Relaxed surfaces of V3O7 (C2/c)

Miller indices refer to the conventional cell with roughly a = 5.2 Å, b = 5.2 Å, c = 16.6 Å, beta = 90.5°. A slab's termination, or an adsorbate's site, needn't be the most stable one. Unless it was free, the lattice is the bulk crystal's, which may come from another functional.

A (001) slab (28 O and 12 V atoms, net moment 4 μB), relaxed in r2SCAN with the first 18 atoms held:
40
Lattice="3.8024 0 0 0.0617 7.6046 0 0 0 30.6027" pbc="T T F"
O 3.728 1.918 11.514
O 3.759 5.72 11.514
O 3.784 0.018 13.107
O 3.815 3.82 13.107
O 1.904 1.91 13.491
O 1.934 5.712 13.491
V 0.3 1.913 13.564
V 0.331 5.715 13.564
O 0.015 1.901 15.301
O 0.046 5.703 15.301
V 3.533 1.89 17.038
V 3.564 5.692 17.038
O 1.93 1.893 17.111
O 1.961 5.695 17.111
O 0.049 3.784 17.495
O 0.08 7.586 17.495
O 0.105 1.884 19.088
O 0.136 5.687 19.088
O 1.808 0.669 7.593
O 1.848 3.166 7.754
O 1.86 5.741 8.344
V 1.874 7.412 8.887
V 1.863 4.124 8.98
O 3.784 7.497 9.414
O 3.758 4.002 9.493
O 1.822 0.048 10.956
O 1.846 3.724 10.971
V 3.548 3.618 11.298
V 3.565 7.436 11.278
V 0.285 0.184 19.305
V 0.33 3.971 19.325
O 1.987 0.078 19.632
O 2.011 3.755 19.646
O 0.137 7.405 21.11
O 0.111 3.909 21.189
V 2.032 7.283 21.623
V 2.02 3.995 21.715
O 2.035 5.666 22.259
O 1.985 0.636 22.848
O 2.026 3.133 23.01

A (001) slab (14 O and 6 V atoms, net moment 2 μB), relaxed in r2SCAN with the first 8 atoms held:
20
Lattice="3.8024 0 0 -0.0308 3.8023 0 0 0 28.8659" pbc="T T F"
O 1.854 3.712 11.514
O 3.754 3.784 13.107
O 1.877 1.888 13.491
V 1.887 0.284 13.564
O 1.901 0 15.301
V 1.884 3.518 17.038
O 1.894 1.914 17.111
O 0.018 0.019 17.495
O 3.612 1.745 7.202
V 3.47 1.774 8.76
O 1.815 1.786 9.034
O 3.715 3.691 9.423
O -0.01 1.824 11.132
V 0.133 3.447 11.19
O 1.926 0.083 19.105
V 3.593 0.142 19.397
O 0.088 2.012 19.734
O 3.801 0.107 21.278
V 0.26 2.01 21.575
O 1.837 2.014 22.087
